Relaxed structures from a DFT study of randomly placed interstitial C atoms in Rh (Fm-3m); 5.8 per 100 lattice sites

They can include metastable forms, forms that only their symmetry keeps from distorting, and reference structures, such as a clean host or a free molecule. Many lattices were held, and may come from another functional. Learned potentials proposed many of the starting structures, and made any amorphous part.

A periodic cell (12 C and 208 Rh atoms), relaxed in PBEsol with the lattice free:
220
Lattice="3.8189 -9.5409 9.5442 3.8131 -7.6388 -11.4568 13.3559 5.7258 0.0055" pbc="T T T"
Rh 11.439 -5.78 -9.561
Rh 9.453 -3.837 -9.569
Rh 5.679 -7.587 -9.524
Rh 7.61 -5.732 -9.546
C 11.436 -3.786 -9.534
Rh 13.437 -3.788 -9.549
Rh 17.171 -3.778 -9.54
Rh 15.267 -1.882 -9.54
Rh 5.726 -9.478 -7.652
Rh 17.185 -5.676 -7.701
Rh 9.474 -9.459 -7.62
Rh 3.804 -7.612 -7.644
Rh 7.605 -7.595 -7.629
Rh 11.455 -7.508 -7.613
Rh 5.693 -5.72 -7.633
Rh 9.505 -5.742 -7.599
Rh 13.367 -5.701 -7.591
Rh 7.614 -3.923 -7.628
Rh 15.241 -3.767 -7.645
Rh 13.382 -1.861 -7.61
Rh 15.262 0.015 -7.632
Rh 11.45 -3.812 -7.53
Rh 5.81 -11.44 -5.683
Rh 7.599 -9.493 -5.687
Rh 17.152 -7.716 -5.663
Rh 5.719 -7.62 -5.723
Rh 9.506 -7.618 -5.688
Rh 13.371 -7.625 -5.683
Rh 3.808 -5.729 -5.737
Rh 7.609 -5.731 -5.714
Rh 11.45 -5.743 -5.699
Rh 15.177 -5.696 -5.71
C 17.174 -5.716 -5.709
Rh 5.687 -3.852 -5.711
Rh 9.533 -3.845 -5.706
Rh 13.388 -3.779 -5.723
Rh 17.172 -3.705 -5.72
Rh 11.464 -1.868 -5.721
Rh 15.266 -1.882 -5.732
Rh 13.367 0.024 -5.731
Rh 15.261 1.898 -5.731
Rh 9.51 -11.467 -5.616
Rh 11.46 -9.535 -5.616
Rh 7.631 -1.923 -5.638
Rh 11.455 -3.797 -3.949
Rh 13.391 -1.861 -3.857
Rh 9.528 -13.378 -3.793
Rh 7.617 -11.454 -3.785
Rh 11.445 -11.469 -3.8
Rh 15.271 -11.445 -3.791
Rh 13.363 -9.554 -3.808
Rh 17.17 -9.554 -3.776
Rh 5.737 -9.517 -3.789
Rh 9.521 -9.543 -3.814
Rh 15.25 -7.666 -3.776
Rh 19.101 -7.657 -3.755
Rh 3.818 -7.627 -3.816
Rh 7.614 -7.636 -3.817
Rh 11.442 -7.643 -3.822
Rh 9.501 -5.756 -3.84
Rh 5.714 -5.734 -3.833
Rh 13.387 -5.749 -3.818
Rh 3.81 -3.841 -3.835
Rh 7.622 -3.837 -3.841
Rh 15.253 -3.779 -3.811
Rh 5.719 -1.925 -3.812
Rh 9.532 -1.876 -3.849
Rh 7.66 -0.009 -3.795
Rh 11.465 0.02 -3.832
Rh 15.269 0.011 -3.839
Rh 13.356 1.911 -3.831
Rh 17.171 -5.726 -3.71
Rh 15.269 -13.348 -1.999
Rh 11.441 -5.801 -1.982
Rh 3.821 -5.714 -1.95
Rh 1.883 -3.831 -1.962
Rh 5.749 -3.846 -1.955
Rh 9.436 -3.804 -1.951
C 11.443 -3.765 -1.993
Rh 3.811 -1.923 -2.012
Rh 7.628 -17.158 -1.905
Rh 9.516 -15.268 -1.904
Rh 7.629 -13.366 -1.897
Rh 11.432 -13.374 -1.918
Rh 5.726 -11.466 -1.903
Rh 9.519 -11.464 -1.917
Rh 13.342 -11.429 -1.929
Rh 17.209 -11.423 -1.918
Rh 7.622 -9.562 -1.918
Rh 11.437 -9.546 -1.935
Rh 15.28 -9.546 -1.909
Rh 19.089 -9.544 -1.888
Rh 9.496 -7.674 -1.946
Rh 13.385 -7.669 -1.931
Rh 17.177 -7.651 -1.893
Rh 5.731 -7.638 -1.932
Rh 7.623 -5.747 -1.947
Rh 15.262 -5.747 -1.917
Rh 13.452 -3.802 -1.943
Rh 17.173 -3.824 -1.915
Rh 7.627 -1.898 -1.936
Rh 15.267 -1.886 -1.935
Rh 11.45 -1.79 -1.945
Rh 5.741 0.009 -1.939
Rh 9.533 0.015 -1.919
Rh 13.371 0.016 -1.937
Rh 11.46 1.927 -1.919
Rh 13.359 3.817 -1.912
Rh 11.435 -11.449 -0.102
Rh 3.829 -7.641 -0.137
Rh 5.756 -5.721 -0.058
Rh 11.456 0.022 -0.091
Rh 15.231 0.034 -0.065
Rh 9.551 1.928 -0.057
Rh 7.616 -15.26 0.002
Rh 9.508 -13.39 -0.025
Rh 7.621 -11.481 -0.021
Rh 15.284 -11.337 -0.003
Rh 5.741 -9.588 -0.043
Rh 9.49 -9.56 -0.042
Rh 13.394 -9.523 -0.027
Rh 17.201 -9.53 0.01
Rh 11.449 -7.771 -0.013
Rh 7.606 -7.666 -0.044
Rh 15.287 -7.654 0.007
Rh 19.074 -7.639 0.005
Rh 9.439 -5.753 -0.015
Rh 13.459 -5.768 0.009
Rh 17.173 -5.745 -0.016
Rh 3.807 -3.903 -0.046
Rh 15.256 -3.852 -0.026
Rh 7.634 -3.82 -0.021
Rh 11.451 -3.77 0.032
Rh 1.808 -1.888 -0.009
C 3.805 -1.904 -0.02
Rh 5.804 -1.888 -0.031
Rh 9.497 -1.899 -0.019
Rh 13.407 -1.906 -0.033
Rh 7.631 0.036 -0.03
Rh 3.798 0.101 -0.005
Rh 5.702 1.895 -0.039
Rh 13.373 1.943 -0.035
Rh 11.458 3.834 -0.013
C 11.447 -5.805 0.051
C 3.882 -7.654 1.841
Rh 9.492 -7.687 1.826
Rh 5.731 -3.844 1.816
Rh 7.644 -1.885 1.823
Rh 15.212 -1.931 1.847
Rh 7.618 -13.384 1.902
Rh 5.733 -11.48 1.897
Rh 9.439 -11.479 1.895
C 11.445 -11.467 1.9
Rh 13.441 -11.421 1.936
Rh 7.599 -9.605 1.871
Rh 11.475 -9.482 1.905
Rh 15.293 -9.523 1.923
Rh 5.845 -7.658 1.877
Rh 13.413 -7.668 1.935
Rh 17.184 -7.631 1.911
Rh 3.797 -5.659 1.858
Rh 7.635 -5.728 1.855
Rh 15.272 -5.745 1.913
Rh 17.2 -3.936 1.885
Rh 1.881 -3.805 1.898
Rh 9.528 -3.826 1.891
Rh 13.38 -3.839 1.911
Rh 11.455 -1.995 1.901
Rh 9.476 0.036 1.883
C 11.459 0.006 1.926
Rh 13.435 0.027 1.875
Rh 5.711 0.067 1.9
Rh 11.453 2.014 1.905
Rh 11.479 -5.738 2.013
Rh 3.783 -1.857 1.967
Rh 7.614 -11.481 3.821
Rh 5.749 -9.604 3.842
Rh 9.51 -9.643 3.842
Rh 7.56 -7.667 3.839
C 9.567 -7.658 3.822
Rh 11.566 -7.65 3.849
Rh 15.284 -7.624 3.827
Rh 9.551 -5.663 3.843
Rh 13.377 -5.73 3.847
Rh 17.193 -5.744 3.828
Rh 7.689 -3.878 3.838
Rh 3.7 -3.801 3.829
C 5.659 -3.848 3.82
C 7.697 -1.839 3.834
Rh 15.253 0.061 3.84
Rh 13.402 -9.518 3.854
Rh 3.88 -7.669 3.889
Rh 5.738 -5.815 3.854
Rh 11.466 -3.855 3.854
Rh 15.266 -3.936 3.851
Rh 9.651 -1.937 3.863
Rh 13.25 -1.944 3.871
C 15.208 -1.936 3.9
Rh 11.434 0.003 3.92
Rh 5.715 -11.477 5.72
Rh 7.606 -9.574 5.755
Rh 5.73 -7.646 5.771
Rh 9.546 -7.633 5.828
Rh 13.377 -7.624 5.751
Rh 3.811 -5.739 5.805
Rh 7.634 -5.733 5.808
Rh 11.484 -5.713 5.777
Rh 15.274 -5.735 5.753
Rh 9.569 -3.856 5.795
Rh 13.349 -3.851 5.784
Rh 17.197 -3.867 5.765
Rh 11.443 -1.934 5.791
Rh 15.269 -1.928 5.878
Rh 5.7 -9.525 7.625
Rh 7.614 -7.636 7.635
Rh 11.465 -7.633 7.634
Rh 13.381 -5.719 7.65
Rh 3.828 -7.645 7.663
Rh 9.537 -5.715 7.656
Rh 15.279 -3.835 7.66

A periodic cell (12 C and 208 Rh atoms), relaxed in PBEsol with the lattice free:
220
Lattice="3.8215 -7.6279 -11.4541 -11.4579 3.8156 -7.6348 7.6397 11.4443 -3.8206" pbc="T T T"
Rh -1.991 3.822 -20.982
Rh 0.032 5.802 -21.003
Rh -3.823 -0.008 -19.196
Rh -5.735 -1.946 -19.142
Rh -1.913 1.899 -19.096
Rh -3.825 3.812 -19.074
Rh 1.936 5.759 -19.077
Rh 0.032 7.598 -19.059
Rh -0.009 3.823 -19.002
Rh -1.933 5.744 -19.034
Rh 1.913 3.828 -17.277
Rh 5.734 3.891 -17.26
Rh -5.706 -3.839 -17.201
Rh -7.53 -1.95 -17.173
Rh -3.807 -2.006 -17.202
Rh -5.79 0.009 -17.188
C -3.798 -0.003 -17.203
Rh -1.809 -0.013 -17.188
Rh -0.018 1.882 -17.214
Rh 3.737 1.865 -17.228
Rh -3.819 2.003 -17.181
Rh -1.922 3.817 -17.192
Rh -3.819 5.708 -17.165
Rh -0.029 5.757 -17.187
Rh 3.817 5.775 -17.235
Rh -1.919 7.622 -17.156
Rh 1.919 7.625 -17.174
Rh 0.012 9.439 -17.157
Rh -3.807 -3.816 -15.29
Rh -0.007 -3.818 -15.309
Rh -5.723 -1.972 -15.266
Rh -1.883 -1.947 -15.277
Rh 1.907 -1.9 -15.303
Rh -7.602 0.028 -15.319
Rh 0.007 -0.001 -15.281
Rh 3.793 -0.032 -15.254
Rh 1.906 1.814 -15.276
Rh -1.898 1.928 -15.256
Rh -5.717 1.985 -15.259
Rh -3.811 3.829 -15.262
Rh -0.144 3.827 -15.278
C 1.795 3.813 -15.279
Rh 7.771 3.803 -15.296
Rh -5.704 5.722 -15.275
Rh -1.917 5.74 -15.262
Rh 1.896 5.815 -15.259
Rh 5.718 5.847 -15.276
Rh -3.794 7.591 -15.288
Rh 3.794 7.631 -15.266
Rh -1.919 9.514 -15.259
Rh -3.826 -0.001 -15.205
Rh 5.731 1.844 -15.204
Rh 3.818 3.852 -15.234
C 5.846 3.879 -15.2
Rh -0.008 7.626 -15.245
Rh 1.926 9.5 -15.233
Rh 1.922 -3.804 -13.513
Rh -1.92 -0.002 -13.478
Rh 0.014 -5.713 -13.444
Rh -1.908 -3.812 -13.411
Rh -3.846 -1.953 -13.396
Rh 0.003 -1.91 -13.436
Rh 3.848 -1.885 -13.405
Rh 7.621 -1.913 -13.356
Rh -5.653 0.003 -13.357
Rh 1.92 -0.002 -13.386
Rh 0.002 1.921 -13.37
Rh -3.851 1.962 -13.383
Rh -1.924 3.825 -13.354
Rh -3.801 5.717 -13.358
Rh -1.898 7.606 -13.358
Rh -3.684 9.518 -13.353
Rh 0.006 9.527 -13.359
Rh -1.886 11.459 -13.367
C -7.648 0.007 -13.329
Rh 5.734 -0.012 -13.344
Rh 3.822 1.858 -13.315
Rh 7.654 1.887 -13.311
Rh -7.63 2.02 -13.337
Rh 9.56 3.693 -13.337
Rh -5.717 3.843 -13.348
Rh 1.901 3.822 -13.271
Rh -0.028 5.744 -13.336
Rh 7.559 5.747 -13.316
C 9.558 5.664 -13.314
Rh 3.812 5.78 -13.292
Rh -5.704 7.515 -13.338
Rh 1.895 7.634 -13.339
Rh 5.701 7.656 -13.328
Rh 3.779 9.515 -13.323
Rh 5.731 3.813 -13.226
Rh 1.947 -5.77 -11.535
Rh -0.071 -3.783 -11.491
C 1.937 -3.753 -11.533
Rh 3.932 -3.795 -11.493
Rh -1.955 -1.987 -11.473
Rh 5.716 -1.869 -11.479
Rh 1.95 -1.8 -11.494
C -1.987 0.016 -11.505
Rh 0.05 0.016 -11.518
Rh 3.848 0.004 -11.452
Rh 1.939 1.921 -11.473
Rh -1.938 2.016 -11.461
Rh -0.009 3.82 -11.464
Rh -1.91 5.706 -11.45
Rh 1.88 5.737 -11.457
Rh -0.003 7.623 -11.459
Rh -1.866 9.5 -11.468
Rh 1.897 9.546 -11.452
Rh 0.009 11.445 -11.476
Rh -3.768 11.464 -11.532
Rh -1.858 13.374 -11.493
Rh -3.946 0.009 -11.443
Rh -9.556 1.943 -11.425
Rh 5.734 1.887 -11.437
Rh -5.71 1.963 -11.416
Rh -7.634 3.828 -11.434
Rh -3.833 3.831 -11.443
Rh 3.814 3.802 -11.444
Rh 7.625 3.784 -11.409
Rh -5.72 5.718 -11.433
Rh 5.74 5.738 -11.423
Rh -3.777 7.584 -11.435
Rh 3.802 7.653 -11.441
Rh 7.609 7.672 -11.416
Rh -7.625 0.006 -11.345
Rh 9.534 5.694 -11.344
Rh -5.736 9.496 -11.342
Rh 3.801 5.723 -9.668
Rh -9.53 3.816 -9.564
Rh 1.893 3.791 -9.572
Rh 5.754 3.779 -9.563
Rh -0.018 5.706 -9.567
Rh -1.897 7.608 -9.557
Rh 1.865 7.641 -9.587
Rh 5.757 7.668 -9.56
Rh -0.017 9.528 -9.567
Rh 3.819 9.554 -9.569
Rh -1.808 11.445 -9.558
Rh 1.9 11.463 -9.565
Rh 0.011 13.365 -9.568
Rh 1.929 -3.743 -9.484
Rh -0.02 -1.968 -9.497
Rh 3.87 -1.862 -9.51
Rh -5.722 0.007 -9.513
Rh -1.989 0.017 -9.465
C 0.057 0.019 -9.479
Rh 2.035 0.021 -9.519
Rh 5.728 0.017 -9.535
Rh -7.626 1.925 -9.542
Rh 3.835 1.921 -9.546
Rh -3.853 1.951 -9.503
Rh 0.004 2.013 -9.519
Rh -5.727 3.824 -9.539
Rh -1.934 3.823 -9.527
Rh -7.63 5.704 -9.545
Rh -3.811 5.717 -9.541
Rh 7.637 5.715 -9.541
Rh -5.723 7.596 -9.538
Rh 9.458 7.648 -9.53
Rh -3.796 9.426 -9.543
C -3.809 11.43 -9.543
Rh 1.894 9.541 -7.777
Rh 3.811 3.715 -7.65
Rh -11.414 3.783 -7.689
Rh -7.624 3.811 -7.656
Rh -5.704 5.691 -7.665
Rh 1.776 5.703 -7.662
C 3.75 5.715 -7.696
Rh 5.794 5.713 -7.699
Rh -0.04 7.597 -7.685
Rh 3.824 7.708 -7.698
Rh 5.748 9.552 -7.67
Rh -0.016 11.479 -7.67
Rh 3.851 11.473 -7.686
Rh -1.955 -1.917 -7.604
Rh 1.92 -1.879 -7.603
Rh -3.846 0.009 -7.615
Rh 3.833 0.029 -7.611
Rh -5.735 1.908 -7.634
Rh -1.951 1.948 -7.601
Rh 1.924 1.938 -7.598
Rh -3.828 3.82 -7.633
Rh -0.024 3.802 -7.617
Rh -1.921 5.706 -7.642
Rh -3.815 7.608 -7.645
Rh 7.671 7.667 -7.642
Rh -1.895 9.498 -7.643
Rh 0.003 0.019 -7.503
Rh -1.924 7.601 -5.751
C 1.908 9.491 -5.802
Rh 3.911 9.531 -5.76
Rh 5.758 11.449 -5.785
Rh 0.002 -1.885 -5.71
Rh -1.925 0.015 -5.73
Rh 1.92 0.018 -5.706
Rh -3.834 1.91 -5.739
Rh -0.007 1.924 -5.72
Rh 3.817 1.907 -5.7
Rh -5.717 3.807 -5.748
Rh -1.924 3.814 -5.728
Rh 1.876 3.787 -5.695
Rh -3.821 5.701 -5.746
Rh -0.032 5.708 -5.728
Rh 3.763 5.697 -5.66
C 5.806 5.701 -5.668
Rh 1.868 7.524 -5.714
Rh 5.76 7.71 -5.725
Rh 7.665 9.551 -5.742
Rh -5.729 1.919 -3.857
Rh 0.009 0.009 -3.835
Rh -1.899 1.899 -3.845
Rh 1.914 1.905 -3.82
Rh 0.007 3.81 -3.835
Rh 3.793 3.769 -3.783
Rh 1.894 5.71 -3.799
Rh 3.82 7.626 -3.772
Rh 5.734 9.534 -3.84
Rh 0.042 1.88 -1.961
Rh 1.9 3.81 -1.936

A periodic cell (12 C and 208 Rh atoms), relaxed in PBEsol with the lattice free:
220
Lattice="-0.0047 7.6342 11.4497 0.0034 -11.4475 7.6305 15.2786 -0.006 -0.0023" pbc="T T T"
Rh 3.814 -0.002 0.007
Rh 7.621 -0.013 0.005
Rh 0.01 0.014 0.092
Rh 0.013 -1.922 1.834
Rh 3.81 -1.905 1.886
Rh 7.643 -1.923 1.902
Rh 1.941 0.034 1.877
Rh 5.695 -0.013 1.874
Rh 9.555 -0.009 1.897
Rh 13.365 0.05 1.913
Rh 11.458 -1.926 1.989
Rh 3.807 -3.846 3.71
Rh 5.728 -1.902 3.709
C 7.632 1.849 3.749
Rh 9.558 -5.72 3.819
Rh 13.346 -5.73 3.838
Rh 15.27 -3.919 3.812
Rh 7.67 -3.847 3.779
Rh 11.459 -3.843 3.817
C 0.002 -1.908 3.836
Rh 1.981 -1.879 3.785
Rh 9.57 -1.928 3.802
Rh 13.286 -1.92 3.83
Rh 7.669 -0.107 3.782
Rh 3.78 0.033 3.784
Rh 11.474 -0.008 3.814
Rh 0.003 0.099 3.823
Rh 1.919 1.915 3.822
Rh 5.62 1.899 3.784
Rh 9.647 1.883 3.798
Rh 13.371 1.904 3.833
Rh 1.913 -7.625 5.724
Rh 13.351 -7.628 5.729
Rh 3.814 -5.836 5.726
Rh 7.663 -5.732 5.73
Rh 11.445 -5.713 5.73
Rh 15.276 -5.74 5.743
C 3.773 -3.866 5.721
Rh 5.805 -3.883 5.716
Rh 1.81 -3.845 5.749
Rh 9.556 -3.831 5.718
Rh 13.34 -3.829 5.75
C 5.802 -1.855 5.716
Rh 7.774 -1.909 5.734
Rh 11.461 -1.921 5.728
Rh 3.754 -1.832 5.743
Rh 9.602 -0.027 5.745
Rh 0.006 1.906 5.745
Rh 3.782 1.906 5.744
Rh 11.498 1.865 5.707
Rh 1.916 3.811 5.726
Rh 5.591 3.824 5.737
Rh 13.389 3.792 5.701
Rh 5.731 -7.605 5.752
Rh 9.565 -7.601 5.75
Rh 15.269 -1.894 5.831
Rh 1.907 0.045 5.763
Rh 13.356 0.01 5.753
Rh 5.694 0.099 5.762
Rh 7.631 1.839 5.784
Rh 13.36 -5.732 7.539
Rh 11.464 -11.36 7.64
Rh 1.942 -9.516 7.646
Rh 5.699 -9.538 7.629
Rh 9.557 -9.534 7.632
Rh 13.361 -9.514 7.64
Rh 0.023 -7.657 7.621
Rh 11.439 -7.651 7.608
Rh 3.819 -7.631 7.64
Rh 7.645 -7.605 7.629
Rh 9.554 -5.714 7.614
Rh 0.009 -3.804 7.634
Rh 11.431 -3.787 7.607
Rh 9.565 -1.906 7.647
Rh 13.353 -1.908 7.629
Rh 11.487 -0.013 7.64
Rh 15.275 0.015 7.641
Rh 1.898 1.92 7.643
Rh 13.388 1.879 7.625
Rh 0.012 3.803 7.613
Rh 11.589 3.782 7.624
Rh 1.889 -5.761 7.651
Rh 5.76 -5.737 7.654
Rh 3.805 -3.833 7.73
Rh 7.675 -3.833 7.651
Rh 1.889 -1.87 7.679
Rh 5.752 -1.891 7.729
Rh 3.775 0.034 7.689
Rh 7.664 0.003 7.687
Rh 9.588 1.797 7.659
Rh 5.682 1.882 7.696
Rh 3.807 3.808 7.659
Rh 7.563 3.822 7.73
C 9.616 3.806 7.698
Rh 7.631 -9.54 9.411
Rh 0.026 -9.525 9.538
Rh 3.819 -9.527 9.523
Rh 11.454 -9.536 9.539
Rh 13.38 -7.729 9.542
Rh 1.916 -7.648 9.544
Rh 5.69 -7.604 9.507
Rh 9.581 -7.607 9.508
Rh 0.097 -5.738 9.541
Rh 3.809 -5.74 9.527
Rh 7.647 -5.701 9.515
Rh 11.373 -5.714 9.52
C 13.373 -5.735 9.526
Rh 1.902 -3.819 9.539
Rh 5.748 -3.821 9.521
Rh 9.548 -3.794 9.521
Rh 13.359 -3.73 9.527
Rh 3.821 -1.896 9.541
Rh 7.654 -1.908 9.548
Rh 11.441 -1.901 9.54
Rh 15.276 -1.901 9.537
Rh 1.904 0.027 9.548
Rh 13.373 0.002 9.534
Rh 0.013 1.917 9.531
Rh 11.499 1.868 9.55
Rh 1.923 3.808 9.539
Rh 13.403 3.768 9.513
Rh 0.016 5.612 9.535
Rh 11.491 5.713 9.463
Rh 5.727 0.003 9.55
Rh 9.552 -0.011 9.556
Rh 3.807 1.922 9.557
Rh 7.6 1.864 9.578
Rh 5.697 3.814 9.571
Rh 3.808 5.697 9.559
Rh 7.584 5.754 9.584
Rh 9.524 3.776 9.654
Rh 7.625 -7.562 11.348
Rh 1.922 -1.898 11.346
Rh 3.805 -7.618 11.43
Rh 11.463 -7.648 11.449
Rh 1.919 -5.74 11.439
Rh 5.691 -5.698 11.398
Rh 9.572 -5.688 11.408
Rh 0.03 -3.832 11.423
Rh 3.841 -3.838 11.398
Rh 7.631 -3.815 11.413
Rh 11.411 -3.798 11.431
Rh 5.733 -1.909 11.417
Rh 9.535 -1.899 11.427
Rh 13.359 -1.887 11.36
Rh 3.845 0.027 11.412
Rh 11.428 0.027 11.424
Rh 0.002 0.057 11.397
Rh 1.916 1.912 11.431
Rh 5.722 1.917 11.447
Rh 13.384 1.898 11.432
Rh 11.465 3.697 11.45
C 11.44 5.706 11.444
Rh 0.038 -7.67 11.475
Rh 13.379 -5.742 11.519
Rh 7.635 0.003 11.452
Rh 9.526 1.887 11.453
Rh 0.009 3.791 11.453
Rh 3.818 3.812 11.452
Rh 7.604 3.798 11.457
Rh 1.942 5.694 11.469
Rh 5.714 5.716 11.464
Rh 9.44 5.719 11.458
Rh 13.438 5.682 11.464
Rh 9.62 -7.615 13.302
Rh 0.024 -5.751 13.341
Rh 3.82 -5.72 13.341
Rh 11.474 -5.695 13.32
Rh 7.609 -5.604 13.329
Rh 1.936 -3.915 13.342
Rh 5.689 -3.854 13.32
Rh 13.364 -3.89 13.349
Rh 9.562 -3.845 13.319
C 2.029 -1.911 13.345
Rh 3.965 -1.906 13.332
Rh 7.63 -1.916 13.265
Rh 11.302 -1.891 13.345
Rh 5.72 0.036 13.318
Rh 9.55 0.046 13.337
Rh 1.921 0.094 13.338
Rh 0 1.907 13.34
Rh 3.83 1.897 13.337
Rh 7.633 1.904 13.337
Rh 1.923 3.78 13.328
Rh 5.733 3.803 13.346
C 7.569 -7.573 13.356
Rh 0.001 -1.876 13.351
C 13.239 -1.891 13.352
Rh 13.351 0.104 13.356
Rh 11.438 1.904 13.371
Rh 13.362 3.746 13.362
Rh 9.525 3.783 13.369
Rh 1.944 -5.765 15.246
Rh 13.374 -5.756 15.228
Rh 0.016 -3.866 15.195
Rh 1.892 1.884 15.241
Rh 5.753 1.891 15.222
Rh 5.681 -5.704 15.303
Rh 9.554 -5.638 15.284
Rh 3.839 -3.855 15.278
Rh 7.607 -3.899 15.282
Rh 11.439 -3.833 15.273
Rh 1.949 -1.878 15.333
Rh 5.642 -1.907 15.283
C 7.628 -1.902 15.271
Rh 9.617 -1.902 15.287
Rh 13.326 -1.869 15.334
Rh 3.853 0.037 15.268
Rh 11.415 0.043 15.296
Rh 7.643 0.095 15.264
Rh 15.267 0.051 15.298
C 0.014 -3.826 17.176
Rh 2.014 -3.827 17.177
Rh 5.684 -3.837 17.215
Rh 9.54 -3.818 17.198
Rh 13.299 -3.802 17.151
Rh 3.829 -1.891 17.185
Rh 11.438 -1.892 17.178
Rh 0.001 -1.814 17.169
Rh 7.625 -1.899 17.275
